Relaxed structures: CsKBrI

Biaxial strain was applied to CsKBrI in the (100) plane. Positive strain is tensile. Indices refer to the conventional cell of the ordered crystal (P4mm). The atoms and the rest of the lattice relaxed, so that the only stress is the imposed one.

CsKBrI (P4mm), -2% biaxial strain in the (100) plane, relaxed in PBEsol (VASP):
{"group": "Pmm2", "cell": {"a": 4.899, "b": 5.089, "c": 7.319}, "sites": [["Br", "1a", 0, 0, 0.9864], ["Cs", "1d", 0.5, 0.5, 0.0092], ["I", "1d", 0.5, 0.5, 0.5082], ["K", "1a", 0, 0, 0.5294]]}

CsKBrI (P4mm), -1% biaxial strain in the (100) plane, relaxed in PBEsol (VASP):
{"group": "Pmm2", "cell": {"a": 4.949, "b": 5.042, "c": 7.394}, "sites": [["Br", "1a", 0, 0, 0.9819], ["Cs", "1d", 0.5, 0.5, 0.0093], ["I", "1d", 0.5, 0.5, 0.5081], ["K", "1a", 0, 0, 0.534]]}

CsKBrI (P4mm), +1% biaxial strain in the (100) plane, relaxed in PBEsol (VASP):
{"group": "Pmm2", "cell": {"a": 4.956, "b": 5.049, "c": 7.543}, "sites": [["Br", "1a", 0, 0, 0.0252], ["Cs", "1d", 0.5, 0.5, 0.9905], ["I", "1d", 0.5, 0.5, 0.4923], ["K", "1a", 0, 0, 0.4588]]}

CsKBrI (P4mm), +2% biaxial strain in the (100) plane, relaxed in PBEsol (VASP):
{"group": "Pmm2", "cell": {"a": 4.914, "b": 5.098, "c": 7.618}, "sites": [["Br", "1a", 0, 0, 0.0282], ["Cs", "1d", 0.5, 0.5, 0.9904], ["I", "1d", 0.5, 0.5, 0.4925], ["K", "1a", 0, 0, 0.4557]]}

CsKBrI (P4mm), +2% biaxial strain in the (100) plane, other dimensions held, relaxed in PBEsol (VASP):
{"group": "Pmm2", "cell": {"a": 4.999, "b": 5.098, "c": 7.618}, "sites": [["Br", "1a", 0, 0, 0.0275], ["Cs", "1d", 0.5, 0.5, 0.9911], ["I", "1d", 0.5, 0.5, 0.4925], ["K", "1a", 0, 0, 0.4557]]}
